Relaxed structures from a DFT study of interstitial O at the coincidence interface of B20 CoSi(001) with Ta-terminated WC-type TaN(0001)

They can include metastable forms and reference structures, such as a clean host or a free molecule. Learned potentials proposed many of the starting structures, and made any amorphous part.

A periodic cell (Co80N63OSi80Ta84), relaxed in r2SCAN with the first 74 atoms held:
308
Lattice="8.7644 0 0 -4.3822 17.5288 0 -0.3116 -1.0505 22.454" pbc="T T T"
Co 3.882 3.992 0.503
Co -0.502 4.121 0.508
Co 3.947 8.681 0.545
Co -0.561 8.758 0.528
Si 7.466 1.862 0.631
Si 3.067 6.29 0.577
Si -1.336 6.476 0.585
Si 2.982 1.716 0.663
Si 3.086 10.933 0.671
Si -1.466 11.014 0.71
Co -0.606 13.179 0.732
Co -0.593 17.106 0.742
Co 4.016 17.264 0.721
Co 4.055 13.082 0.756
Si 3.081 15.164 0.82
Si 1.692 13.062 0.906
Si -1.637 15.138 0.925
Si 1.684 17.248 0.906
Si 1.688 8.6 0.998
Si 1.69 4.043 1.128
Si 6.053 4.155 1.085
Co 0.833 6.434 1.306
Co 5.19 6.435 1.349
Si 6.054 8.641 1.275
Co 0.816 10.894 1.315
Co 5.2 1.917 1.366
Co 0.803 1.946 1.489
Co 0.853 15.151 1.524
Si -2.711 17.23 1.525
Co 5.17 10.843 1.577
Si -2.705 12.961 1.594
Co -3.662 15.147 1.78
N -0.018 4.941 19.437
N -0.019 -0.039 19.543
N 2.909 -0.026 19.532
N 5.828 0.007 19.532
N 7.292 2.448 19.5
N 1.429 2.474 19.473
N 4.379 2.505 19.486
N 2.913 4.954 19.464
N 5.825 4.983 19.461
N -1.473 7.415 19.494
N 1.437 7.44 19.463
N 4.38 7.473 19.518
N 0.001 9.927 19.483
N 2.921 9.933 19.542
N -2.922 9.959 19.544
N -1.463 12.439 19.6
N 1.44 12.474 19.552
N 4.381 12.469 19.633
N -2.93 14.991 19.624
N 0.008 15.025 19.561
N 2.909 14.967 19.618
Ta -1.467 4.138 20.834
Ta 2.89 1.722 20.862
Ta 2.886 6.648 20.875
Ta -1.422 9.074 20.869
Ta 4.372 -0.806 21.004
Ta 7.263 -0.847 20.96
Ta 0.023 1.628 21.005
Ta 5.803 1.726 21.044
Ta 1.437 4.118 21.017
Ta 4.364 4.226 20.956
Ta 0.008 6.552 20.969
Ta 5.821 6.644 21.05
Ta 1.441 9.048 21.025
Ta 4.381 9.159 21.033
Ta 0.008 11.543 21.02
Ta 2.894 11.606 20.99
Ta -1.439 14.159 20.99
Ta 1.46 -0.855 21.132
Ta 1.414 14.095 21.057
Ta -2.907 11.592 21.153
Ta 4.412 14.145 21.185
Co -1.409 5.436 2.614
Co 2.985 5.398 2.644
Co 7.328 0.991 2.724
Si 3.877 3.239 2.725
Si -0.542 3.276 2.726
Si -0.5 7.724 2.709
Si 3.85 7.701 2.717
Co 2.941 9.835 2.703
Co -1.393 9.886 2.744
Co 3.014 1.01 2.814
Si -0.475 12.095 2.865
Si 3.816 12.073 2.908
Co 2.931 14.154 2.876
Si -0.494 16.385 2.936
Co -1.393 14.203 2.976
Si 3.786 16.434 2.956
Si 0.839 5.482 3.455
Si 5.23 5.478 3.472
Si 0.832 9.887 3.528
Si 5.233 1.049 3.572
Si 0.818 1.074 3.623
Co 1.727 3.223 3.588
Co 6.099 3.215 3.566
Co 1.716 7.641 3.579
Co 6.11 7.643 3.574
Si 5.22 9.87 3.623
Si 0.84 14.212 3.702
Co -2.66 11.996 3.78
Co 1.7 11.989 3.773
Si -3.566 14.221 3.813
Co 1.702 16.343 3.789
Co -2.665 16.361 3.814
Co -0.491 4.169 4.825
Co 3.918 4.158 4.831
Si 7.392 1.915 4.945
Si -1.35 6.311 4.875
Si 3.028 6.303 4.864
Co 3.9 8.538 4.89
Co -0.487 8.553 4.88
Co 3.91 -0.23 5.022
Co 8.262 -0.227 5.022
Si 3.025 1.915 4.957
Si -1.343 10.674 5.046
Si 3.018 10.66 5.036
Co -0.481 12.898 5.074
Co 3.883 12.888 5.072
Si -1.359 15.047 5.144
Si 3.006 15.037 5.128
Si 1.636 4.124 5.676
Si 6.05 4.105 5.694
Co 0.767 6.357 5.736
Co 5.175 6.362 5.735
Si 1.647 8.489 5.743
Co 0.757 1.979 5.789
Co 5.187 1.958 5.811
Si 6.054 8.487 5.769
Si 1.621 -0.274 5.874
Co 0.773 10.704 5.909
Co 5.157 10.713 5.919
Si -2.733 12.84 5.941
Si 1.65 12.833 5.929
Si 1.648 17.227 5.878
Co -3.624 15.096 6.002
Co 0.784 15.079 5.986
Si 3.849 3.285 7.032
Co -1.407 5.419 6.998
Co 2.959 5.425 6.973
Co 2.942 1.069 7.092
Co 7.333 1.063 7.101
Si -0.557 3.296 7.141
Si 3.857 7.652 7.112
Co 2.95 9.768 7.148
Si -0.549 7.633 7.176
Co -1.415 9.764 7.169
Si -0.547 16.422 7.234
Si -0.54 11.999 7.318
Si 3.839 12.006 7.337
Co -1.433 14.156 7.267
Co 2.952 14.154 7.259
Si 3.813 16.44 7.314
Si 5.259 5.489 7.834
Co 1.673 3.268 7.879
Si 0.778 5.45 7.866
Co 1.666 7.585 7.944
Si 5.228 1.13 7.974
Si 0.742 1.161 7.951
Co 6.126 3.218 7.984
Co 6.118 7.562 8.034
Si 0.803 9.79 8.032
Si 5.235 9.822 8.029
Si -3.592 14.244 8.133
Si 0.833 14.225 8.129
Co -2.705 16.428 8.091
Co 1.728 16.372 8.149
Co 1.696 11.926 8.157
Co -2.672 11.952 8.189
Co 3.955 4.201 9.055
Co 3.887 -0.159 9.231
Si 3.01 6.28 9.232
Si 3 2.018 9.265
Co -0.532 4.196 9.342
Co 3.9 8.511 9.257
Co 8.147 -0.066 9.445
Co -0.51 8.477 9.414
Co -0.509 12.922 9.469
Co 3.846 12.945 9.508
Si -1.389 15.089 9.502
Si 3.009 10.591 9.644
Si -1.363 10.678 9.742
Si 7.353 2.1 9.929
Si 1.932 4.205 9.926
Si -1.381 6.306 9.879
Si 2.966 15.103 9.852
Si 1.549 0 10.023
Si 5.986 4.257 10.023
Co 0.91 2.176 10.124
Co 5.007 2.152 10.112
Co 0.908 6.201 10.068
Co 5.02 6.328 10.079
Si 1.758 8.307 10.098
Si 5.948 -0.068 10.194
Si 5.984 8.406 10.157
Si 1.612 12.79 10.245
Si -2.754 12.969 10.245
Co 0.823 10.503 10.293
Co 5.187 10.644 10.294
Co 0.71 15.184 10.305
Co -3.548 15.256 10.289
O 2.886 -0.091 11.2
Ta 4.35 4.168 12.114
Ta 2.902 6.654 12.135
Ta 2.909 1.676 12.246
Ta 7.322 4.071 12.241
Ta 4.338 9.151 12.245
Ta -1.443 9.25 12.228
Ta -1.438 14.157 12.239
Ta -0.018 1.538 12.279
Ta 5.861 1.596 12.322
Ta 1.404 4.17 12.301
Ta -0.03 6.685 12.273
Ta 5.874 6.664 12.296
Ta 2.935 11.644 12.252
Ta 0.01 11.748 12.315
Ta 4.371 14.095 12.327
Ta 2.94 16.574 12.271
Ta 1.469 9.24 12.397
Ta -2.933 11.664 12.443
Ta 1.497 14.169 12.417
Ta 0.012 16.661 12.356
Ta -2.942 16.603 12.456
N 1.448 2.442 13.719
N 4.371 2.468 13.693
N -0.035 5.009 13.733
N 2.911 4.992 13.666
N 5.832 4.96 13.675
N -1.469 7.526 13.736
N 1.452 7.49 13.726
N 4.38 7.484 13.715
N -0.002 -0.085 13.822
N 5.842 -0.072 13.786
N 2.923 -0.046 13.808
N 7.306 2.46 13.757
N -0.017 10.027 13.776
N 2.935 9.995 13.783
N 5.835 9.972 13.77
N -1.459 12.513 13.817
N 1.458 12.476 13.814
N 4.389 12.466 13.847
N -2.931 14.948 13.808
N 0.003 14.995 13.793
N 2.942 14.964 13.838
Ta 1.447 4.138 15.146
Ta 4.371 4.139 15.114
Ta 7.291 4.136 15.147
Ta 2.914 6.645 15.127
Ta -0.007 1.623 15.188
Ta 2.915 1.636 15.169
Ta 5.835 1.626 15.184
Ta 5.832 6.644 15.156
Ta -0.011 6.655 15.159
Ta 1.456 9.149 15.207
Ta 4.379 9.143 15.19
Ta -1.468 9.153 15.182
Ta 2.921 11.649 15.231
Ta -0.005 11.658 15.231
Ta -1.462 14.153 15.235
Ta 2.919 16.645 15.229
Ta -0.002 16.653 15.231
Ta -2.922 11.65 15.262
Ta 1.461 14.147 15.26
Ta 4.381 14.141 15.265
Ta -2.926 16.642 15.259
N 1.448 2.468 16.611
N 4.374 2.472 16.603
N 7.293 2.458 16.616
N -0.008 4.967 16.591
N 2.912 4.969 16.578
N 5.826 4.97 16.585
N -1.474 7.469 16.61
N 1.454 7.469 16.607
N 4.374 7.472 16.609
N -0.005 9.977 16.647
N -0.008 -0.047 16.674
N 2.913 -0.041 16.662
N 5.838 -0.039 16.661
N 2.921 9.975 16.657
N 5.833 9.973 16.661
N -1.466 12.483 16.697
N 1.459 12.477 16.688
N 4.379 12.478 16.711
N -2.926 14.974 16.713
N -0.007 14.982 16.692
N 2.922 14.977 16.705
Ta -1.477 4.131 18.023
Ta 1.449 4.134 18.045
Ta 4.371 4.141 18.034
Ta -0.011 6.626 18.045
Ta 2.913 6.631 18.032
Ta -0.014 1.626 18.079
Ta 2.91 1.635 18.052
Ta 5.83 1.637 18.082
Ta 5.828 6.635 18.062
Ta -1.471 9.128 18.066
Ta 1.457 9.131 18.086
Ta 4.378 9.136 18.1
Ta -0.005 11.637 18.119
Ta 2.919 11.637 18.131
Ta -1.465 14.146 18.149
Ta 1.455 14.148 18.147
Ta -2.932 16.653 18.149
Ta -0.008 16.665 18.116
Ta 2.912 16.653 18.12
Ta -2.927 11.64 18.163
Ta 4.378 14.143 18.188

A periodic cell (Co80N63OSi80Ta84), relaxed in r2SCAN with the first 74 atoms held:
308
Lattice="8.7644 0 0 -4.3822 17.5288 0 -0.3116 -1.0505 22.454" pbc="T T T"
Co 3.882 3.992 0.503
Co -0.502 4.121 0.508
Co 3.947 8.681 0.545
Co -0.561 8.758 0.528
Si 7.466 1.862 0.631
Si 3.067 6.29 0.577
Si -1.336 6.476 0.585
Si 2.982 1.716 0.663
Si 3.086 10.933 0.671
Si -1.466 11.014 0.71
Co -0.606 13.179 0.732
Co -0.593 17.106 0.742
Co 4.016 17.264 0.721
Co 4.055 13.082 0.756
Si 3.081 15.164 0.82
Si 1.692 13.062 0.906
Si -1.637 15.138 0.925
Si 1.684 17.248 0.906
Si 1.688 8.6 0.998
Si 1.69 4.043 1.128
Si 6.053 4.155 1.085
Co 0.833 6.434 1.306
Co 5.19 6.435 1.349
Si 6.054 8.641 1.275
Co 0.816 10.894 1.315
Co 5.2 1.917 1.366
Co 0.803 1.946 1.489
Co 0.853 15.151 1.524
Si -2.711 17.23 1.525
Co 5.17 10.843 1.577
Si -2.705 12.961 1.594
Co -3.662 15.147 1.78
N -0.018 4.941 19.437
N -0.019 -0.039 19.543
N 2.909 -0.026 19.532
N 5.828 0.007 19.532
N 7.292 2.448 19.5
N 1.429 2.474 19.473
N 4.379 2.505 19.486
N 2.913 4.954 19.464
N 5.825 4.983 19.461
N -1.473 7.415 19.494
N 1.437 7.44 19.463
N 4.38 7.473 19.518
N 0.001 9.927 19.483
N 2.921 9.933 19.542
N -2.922 9.959 19.544
N -1.463 12.439 19.6
N 1.44 12.474 19.552
N 4.381 12.469 19.633
N -2.93 14.991 19.624
N 0.008 15.025 19.561
N 2.909 14.967 19.618
Ta -1.467 4.138 20.834
Ta 2.89 1.722 20.862
Ta 2.886 6.648 20.875
Ta -1.422 9.074 20.869
Ta 4.372 -0.806 21.004
Ta 7.263 -0.847 20.96
Ta 0.023 1.628 21.005
Ta 5.803 1.726 21.044
Ta 1.437 4.118 21.017
Ta 4.364 4.226 20.956
Ta 0.008 6.552 20.969
Ta 5.821 6.644 21.05
Ta 1.441 9.048 21.025
Ta 4.381 9.159 21.033
Ta 0.008 11.543 21.02
Ta 2.894 11.606 20.99
Ta -1.439 14.159 20.99
Ta 1.46 -0.855 21.132
Ta 1.414 14.095 21.057
Ta -2.907 11.592 21.153
Ta 4.412 14.145 21.185
Co -1.41 5.444 2.609
Co 2.984 5.406 2.638
Co 7.331 1.003 2.733
Si 3.877 3.244 2.724
Si -0.542 3.282 2.726
Si -0.5 7.744 2.696
Si 3.853 7.722 2.703
Co -1.393 9.91 2.739
Co 2.941 9.862 2.699
Co 3.012 1.02 2.82
Si -0.472 12.126 2.863
Si 3.822 12.103 2.906
Co 2.932 14.181 2.886
Si -0.49 16.405 2.947
Co -1.395 14.227 2.982
Si 3.792 16.45 2.967
Si 0.837 5.499 3.444
Si 5.231 5.495 3.463
Co 1.714 7.677 3.549
Si 0.833 9.929 3.516
Si 0.819 1.093 3.636
Si 5.233 1.071 3.584
Co 1.726 3.233 3.586
Co 6.101 3.228 3.569
Co 6.11 7.673 3.556
Si 5.225 9.908 3.618
Si 0.841 14.255 3.712
Co -2.66 12.041 3.781
Co 1.7 12.039 3.768
Si -3.562 14.262 3.827
Co -2.666 16.394 3.831
Co 1.703 16.378 3.809
Co -0.497 4.191 4.819
Co 3.916 4.182 4.817
Si -1.355 6.342 4.848
Si 3.028 6.339 4.825
Co -0.492 8.597 4.851
Co 3.896 8.581 4.858
Co 3.911 -0.192 5.046
Co 8.268 -0.191 5.045
Si 3.021 1.936 4.973
Si 7.395 1.941 4.967
Si -1.337 10.726 5.027
Si 3.021 10.714 5.012
Co 3.882 12.943 5.073
Co -0.482 12.954 5.077
Si -1.354 15.101 5.166
Si 3.01 15.091 5.152
Si 6.046 4.141 5.687
Si 1.632 4.159 5.653
Co 0.761 6.409 5.683
Co 5.174 6.408 5.701
Si 6.055 8.543 5.736
Si 1.646 8.553 5.698
Co 0.762 2.006 5.822
Co 5.189 1.991 5.826
Si 1.631 -0.229 5.911
Si 6.034 -0.248 5.91
Co 0.771 10.775 5.883
Co 5.158 10.781 5.892
Si -2.723 12.909 5.947
Si 1.653 12.903 5.929
Co 0.779 15.145 6.007
Co -3.618 15.16 6.027
Co 2.942 5.489 6.921
Si 3.845 3.332 7.006
Co -1.417 5.478 6.975
Co 2.95 1.112 7.146
Co 7.347 1.108 7.146
Si -0.561 3.345 7.141
Si -0.558 7.706 7.127
Si 3.857 7.727 7.051
Co -1.415 9.837 7.134
Co 2.946 9.846 7.11
Si -0.541 12.075 7.322
Si 3.842 12.076 7.322
Co -1.433 14.237 7.301
Co 2.954 14.23 7.287
Si -0.54 16.492 7.313
Si 3.835 16.506 7.378
Si 0.751 5.546 7.796
Si 5.259 5.563 7.809
Co 1.68 3.328 7.855
Co 1.647 7.685 7.867
Si 0.773 1.219 8.033
Si 5.226 1.208 8.019
Co 6.132 3.289 7.993
Co 6.115 7.649 7.974
Si 0.796 9.875 7.996
Si 5.251 9.909 7.99
Co 1.688 12 8.142
Si 0.825 14.288 8.142
Co -2.661 12.025 8.192
Si -3.578 14.315 8.156
Co -2.695 16.503 8.174
Co 1.72 16.453 8.196
Co 3.919 4.273 8.964
Si 3.007 6.398 9.104
Co 3.916 8.605 9.173
Si 3.003 2.118 9.347
Co -0.571 4.324 9.314
Co 3.879 -0.034 9.373
Co -0.528 8.582 9.367
Co 8.238 0.019 9.549
Co -0.512 13.004 9.497
Co 3.856 12.994 9.497
Si 3.02 10.673 9.589
Si -1.382 15.241 9.644
Si 1.782 4.386 9.785
Si -1.412 6.426 9.825
Si -1.36 10.758 9.78
Si 2.985 15.151 9.824
Si 7.361 2.188 9.903
Si 5.945 4.391 10.034
Co 0.863 6.4 10.001
Co 5 6.471 10.021
Si 1.814 8.433 10.013
Si 5.98 8.493 10.117
Si 5.973 -0.021 10.22
Si 1.697 0.114 10.192
Co 5.034 2.269 10.176
Co 0.905 2.359 10.183
Si 1.626 12.821 10.245
Co 0.845 10.545 10.27
Co 5.178 10.703 10.269
Si -2.757 13.012 10.252
Co 0.743 15.219 10.321
Co -3.553 15.304 10.337
O 2.854 4.771 11.207
Ta 2.925 1.536 12.181
Ta 7.327 4.011 12.221
Ta -0.04 6.639 12.248
Ta 2.885 6.591 12.195
Ta 4.324 9.121 12.208
Ta -1.448 9.218 12.226
Ta 2.926 11.624 12.246
Ta -0.012 1.482 12.278
Ta 1.388 4.057 12.35
Ta 4.419 4.076 12.257
Ta 5.878 6.609 12.261
Ta 0.007 11.728 12.311
Ta 4.357 14.065 12.333
Ta -1.45 14.156 12.252
Ta 2.935 16.55 12.277
Ta 0.002 16.651 12.3
Ta 5.871 1.552 12.35
Ta 1.459 9.2 12.376
Ta -2.933 11.648 12.434
Ta 1.487 14.159 12.422
Ta -2.951 16.572 12.444
N 1.448 2.399 13.725
N 4.387 2.424 13.714
N -0.02 4.947 13.737
N 2.913 4.941 13.729
N 5.846 4.926 13.705
N 4.372 7.449 13.69
N -1.47 7.492 13.722
N 1.452 7.454 13.718
N -0.003 -0.115 13.831
N 2.914 -0.075 13.785
N 5.838 -0.106 13.788
N 7.315 2.41 13.767
N 5.832 9.947 13.752
N -0.015 10.006 13.768
N 2.927 9.969 13.762
N 4.386 12.444 13.844
N -1.462 12.489 13.814
N 1.455 12.455 13.809
N -2.927 14.914 13.818
N 2.937 14.94 13.84
N -0.01 14.972 13.793
Ta 4.378 4.108 15.148
Ta 2.914 6.621 15.139
Ta 5.834 6.62 15.147
Ta -0.006 1.593 15.195
Ta 2.917 1.604 15.164
Ta 5.838 1.595 15.197
Ta 1.449 4.106 15.17
Ta 7.296 4.106 15.152
Ta -0.01 6.625 15.151
Ta -1.469 9.129 15.173
Ta 1.454 9.126 15.196
Ta 4.376 9.119 15.173
Ta -0.007 11.636 15.227
Ta 2.918 11.627 15.225
Ta -1.463 14.129 15.238
Ta -0.006 16.63 15.219
Ta 2.917 16.62 15.231
Ta -2.924 11.627 15.256
Ta 1.457 14.126 15.26
Ta 4.38 14.119 15.266
Ta -2.924 16.619 15.256
N 1.451 2.443 16.618
N 4.374 2.448 16.614
N 7.296 2.44 16.622
N -0.009 4.951 16.596
N 2.912 4.952 16.592
N 5.832 4.956 16.593
N -1.474 7.452 16.602
N 1.451 7.454 16.605
N 4.376 7.458 16.605
N -0.006 9.959 16.64
N 2.92 9.959 16.648
N -0.007 -0.068 16.675
N 2.914 -0.059 16.66
N 5.836 -0.06 16.663
N 5.832 9.956 16.652
N -1.468 12.466 16.695
N 1.458 12.461 16.686
N 4.377 12.461 16.709
N -2.928 14.958 16.712
N -0.008 14.968 16.69
N 2.921 14.96 16.706
Ta -1.476 4.122 18.027
Ta 4.372 4.132 18.043
Ta -0.012 6.618 18.043
Ta 2.913 6.624 18.035
Ta -0.014 1.615 18.082
Ta 2.911 1.623 18.054
Ta 5.831 1.626 18.086
Ta 1.449 4.125 18.052
Ta 5.829 6.628 18.061
Ta -1.471 9.119 18.062
Ta 1.457 9.123 18.083
Ta 4.377 9.129 18.095
Ta -0.005 11.628 18.117
Ta 2.918 11.628 18.128
Ta -1.465 14.137 18.149
Ta 1.454 14.139 18.146
Ta -2.932 16.643 18.149
Ta 2.912 16.642 18.121
Ta -0.008 16.655 18.114
Ta -2.928 11.632 18.161
Ta 4.377 14.134 18.188

A periodic cell (Co80N63OSi80Ta84), relaxed in r2SCAN with the first 74 atoms held:
308
Lattice="8.7644 0 0 -4.3822 17.5288 0 -0.3116 -1.0505 22.454" pbc="T T T"
Co 3.882 3.992 0.503
Co -0.502 4.121 0.508
Co 3.947 8.681 0.545
Co -0.561 8.758 0.528
Si 7.466 1.862 0.631
Si 3.067 6.29 0.577
Si -1.336 6.476 0.585
Si 2.982 1.716 0.663
Si 3.086 10.933 0.671
Si -1.466 11.014 0.71
Co -0.606 13.179 0.732
Co -0.593 17.106 0.742
Co 4.016 17.264 0.721
Co 4.055 13.082 0.756
Si 3.081 15.164 0.82
Si 1.692 13.062 0.906
Si -1.637 15.138 0.925
Si 1.684 17.248 0.906
Si 1.688 8.6 0.998
Si 1.69 4.043 1.128
Si 6.053 4.155 1.085
Co 0.833 6.434 1.306
Co 5.19 6.435 1.349
Si 6.054 8.641 1.275
Co 0.816 10.894 1.315
Co 5.2 1.917 1.366
Co 0.803 1.946 1.489
Co 0.853 15.151 1.524
Si -2.711 17.23 1.525
Co 5.17 10.843 1.577
Si -2.705 12.961 1.594
Co -3.662 15.147 1.78
N -0.018 4.941 19.437
N -0.019 -0.039 19.543
N 2.909 -0.026 19.532
N 5.828 0.007 19.532
N 7.292 2.448 19.5
N 1.429 2.474 19.473
N 4.379 2.505 19.486
N 2.913 4.954 19.464
N 5.825 4.983 19.461
N -1.473 7.415 19.494
N 1.437 7.44 19.463
N 4.38 7.473 19.518
N 0.001 9.927 19.483
N 2.921 9.933 19.542
N -2.922 9.959 19.544
N -1.463 12.439 19.6
N 1.44 12.474 19.552
N 4.381 12.469 19.633
N -2.93 14.991 19.624
N 0.008 15.025 19.561
N 2.909 14.967 19.618
Ta -1.467 4.138 20.834
Ta 2.89 1.722 20.862
Ta 2.886 6.648 20.875
Ta -1.422 9.074 20.869
Ta 4.372 -0.806 21.004
Ta 7.263 -0.847 20.96
Ta 0.023 1.628 21.005
Ta 5.803 1.726 21.044
Ta 1.437 4.118 21.017
Ta 4.364 4.226 20.956
Ta 0.008 6.552 20.969
Ta 5.821 6.644 21.05
Ta 1.441 9.048 21.025
Ta 4.381 9.159 21.033
Ta 0.008 11.543 21.02
Ta 2.894 11.606 20.99
Ta -1.439 14.159 20.99
Ta 1.46 -0.855 21.132
Ta 1.414 14.095 21.057
Ta -2.907 11.592 21.153
Ta 4.412 14.145 21.185
Co -1.408 5.435 2.61
Co 2.984 5.396 2.638
Co 7.333 0.988 2.725
Si 3.879 3.234 2.721
Si -0.539 3.273 2.724
Si -0.5 7.731 2.7
Si 3.847 7.708 2.71
Co 2.937 9.845 2.701
Co -1.397 9.895 2.743
Co 3.017 1.006 2.815
Si -0.476 12.104 2.867
Si 3.815 12.081 2.911
Co 2.931 14.16 2.881
Si -0.492 16.385 2.941
Co -1.394 14.207 2.981
Si 3.788 16.432 2.962
Si 0.84 5.48 3.447
Si 5.23 5.478 3.461
Si 0.831 9.9 3.525
Si 5.236 1.043 3.572
Si 0.822 1.067 3.626
Co 1.731 3.214 3.585
Co 6.105 3.209 3.563
Co 1.713 7.65 3.566
Co 6.107 7.655 3.561
Si 5.213 9.884 3.622
Si 0.839 14.219 3.71
Co -2.665 12.01 3.784
Co 1.697 12.002 3.779
Si -3.567 14.23 3.822
Co 1.704 16.342 3.799
Co -2.664 16.362 3.823
Co -0.489 4.167 4.823
Co 3.918 4.154 4.819
Si -1.354 6.317 4.849
Si 3.023 6.307 4.842
Si 7.399 1.901 4.945
Co -0.494 8.568 4.865
Co 3.882 8.552 4.875
Co 3.917 -0.233 5.034
Co 8.274 -0.233 5.035
Si 3.028 1.902 4.962
Si -1.347 10.693 5.043
Si 3.01 10.675 5.04
Co -0.483 12.912 5.084
Co 3.878 12.902 5.081
Si 3.009 15.047 5.148
Si -1.356 15.058 5.161
Si 1.651 4.112 5.661
Si 6.049 4.101 5.677
Co 0.766 6.363 5.71
Co 5.165 6.372 5.697
Si 1.643 8.505 5.729
Si 6.038 8.512 5.737
Co 5.193 1.944 5.804
Co 0.775 1.954 5.803
Co 0.764 10.72 5.91
Co 5.146 10.735 5.917
Si 1.649 12.849 5.943
Si -2.752 17.249 5.898
Si 1.656 17.228 5.894
Si -2.732 12.858 5.953
Co -3.618 15.109 6.023
Co 0.783 15.091 6.002
Co 2.975 5.433 6.95
Si 3.864 3.279 7.018
Co -1.412 5.442 6.977
Co 2.965 1.05 7.114
Co 7.358 1.052 7.114
Si -0.558 3.272 7.081
Si -0.552 7.675 7.111
Si 3.833 7.669 7.093
Co -1.434 9.791 7.155
Co 2.935 9.78 7.153
Si -0.548 12.019 7.331
Si 3.828 12.016 7.347
Co -1.437 14.181 7.295
Co 2.954 14.175 7.287
Si -0.536 16.43 7.287
Si 3.84 16.451 7.369
Si 0.815 5.421 7.784
Si 5.235 5.497 7.777
Co 6.119 3.213 7.941
Co 1.708 3.261 7.858
Co 1.652 7.583 7.931
Co 6.054 7.622 7.943
Si 5.242 1.126 7.98
Si 0.774 1.158 8.015
Si 0.793 9.801 8.029
Si 5.205 9.839 8.034
Si 0.828 14.235 8.141
Co -2.693 16.443 8.149
Co 1.686 11.932 8.17
Co -2.68 11.966 8.199
Si -3.588 14.259 8.157
Co 1.733 16.391 8.181
Co 3.997 4.202 9.039
Co -0.557 4.162 9.153
Si 3.008 6.283 9.218
Co 3.9 -0.121 9.334
Si 3.029 2.003 9.273
Si -1.43 6.314 9.279
Co 3.865 8.504 9.275
Co -0.548 8.476 9.354
Co 3.847 12.94 9.525
Co -0.514 12.952 9.487
Co 8.254 -0.072 9.55
Si -1.376 15.18 9.608
Si 2.983 10.568 9.672
Si -1.382 10.687 9.743
Si 2.99 15.112 9.844
Si 7.384 2.106 9.949
Si 2.035 4.173 9.945
Co 0.833 6.15 9.943
Si 6.021 4.278 10.01
Co 5.051 6.33 10.041
Co 0.924 2.236 10.12
Co 5.045 2.155 10.114
Si 1.664 8.257 10.11
Si 5.99 8.383 10.147
Si 5.989 -0.056 10.202
Si 1.741 0.046 10.169
Co 0.792 10.499 10.296
Co 5.176 10.633 10.297
Si 1.611 12.792 10.253
Si -2.752 12.979 10.25
Co 0.737 15.194 10.312
Co -3.534 15.274 10.333
O -0.023 5.038 11.243
Ta 4.353 4.158 12.109
Ta 2.908 6.683 12.114
Ta 2.904 1.59 12.155
Ta -1.44 9.238 12.227
Ta -1.452 14.172 12.246
Ta -0.02 1.521 12.273
Ta 5.842 1.593 12.325
Ta 7.299 4.071 12.301
Ta -0.03 6.724 12.327
Ta 5.852 6.67 12.285
Ta 4.344 9.169 12.256
Ta 2.934 11.649 12.261
Ta 0.003 11.754 12.314
Ta 4.361 14.081 12.335
Ta 2.93 16.568 12.279
Ta -0.009 16.681 12.279
Ta 1.429 4.118 12.355
Ta 1.486 9.253 12.395
Ta -2.931 11.667 12.446
Ta 1.485 14.175 12.419
Ta -2.963 16.592 12.44
N 1.449 2.423 13.711
N 4.364 2.458 13.678
N 2.917 4.979 13.671
N 5.833 4.951 13.685
N 1.449 7.494 13.734
N 4.385 7.48 13.716
N -0.01 -0.089 13.823
N 2.909 -0.051 13.766
N 5.831 -0.08 13.77
N 7.303 2.443 13.764
N -0.024 4.999 13.772
N -1.459 7.53 13.753
N -0.012 10.029 13.775
N 2.944 9.999 13.795
N 5.837 9.972 13.772
N -1.461 12.509 13.819
N 1.457 12.478 13.814
N -2.927 14.935 13.814
N -0.011 14.994 13.782
N 2.935 14.96 13.84
N 4.387 12.466 13.853
Ta 2.912 1.624 15.147
Ta 4.369 4.13 15.113
Ta 2.916 6.64 15.126
Ta -0.011 1.616 15.187
Ta 5.829 1.619 15.182
Ta 1.453 4.129 15.161
Ta 7.289 4.129 15.165
Ta 5.835 6.64 15.156
Ta -0.01 6.654 15.18
Ta 1.457 9.15 15.21
Ta 4.381 9.141 15.194
Ta -1.465 9.154 15.187
Ta 2.92 11.65 15.235
Ta -0.004 11.657 15.231
Ta -1.463 14.15 15.237
Ta -2.927 16.639 15.249
Ta -0.01 16.65 15.208
Ta 2.912 16.642 15.225
Ta -2.922 11.648 15.264
Ta 1.456 14.146 15.259
Ta 4.379 14.139 15.267
N 1.45 2.458 16.609
N 4.37 2.466 16.597
N 7.291 2.451 16.62
N -0.007 4.964 16.601
N 2.915 4.967 16.581
N 5.824 4.968 16.59
N -1.475 7.468 16.617
N 1.458 7.469 16.612
N 4.375 7.468 16.61
N -0.004 9.977 16.649
N -0.01 -0.051 16.669
N 2.912 -0.044 16.651
N 5.832 -0.044 16.655
N 2.923 9.975 16.66
N 5.833 9.973 16.663
N -1.467 12.482 16.698
N 1.458 12.478 16.69
N 4.378 12.478 16.714
N -2.928 14.974 16.71
N -0.009 14.985 16.686
N 2.92 14.976 16.704
Ta 2.91 1.632 18.047
Ta -1.478 4.128 18.028
Ta 1.449 4.131 18.048
Ta 4.37 4.138 18.034
Ta 2.914 6.63 18.033
Ta -0.015 1.622 18.079
Ta 5.828 1.633 18.08
Ta -0.011 6.625 18.051
Ta 5.828 6.634 18.064
Ta -1.47 9.128 18.068
Ta 1.458 9.131 18.088
Ta 4.378 9.136 18.101
Ta -0.005 11.637 18.12
Ta 2.919 11.638 18.132
Ta -1.465 14.147 18.148
Ta 1.454 14.148 18.146
Ta -2.933 16.652 18.146
Ta -0.01 16.664 18.11
Ta 2.91 16.652 18.118
Ta -2.928 11.64 18.165
Ta 4.377 14.144 18.188
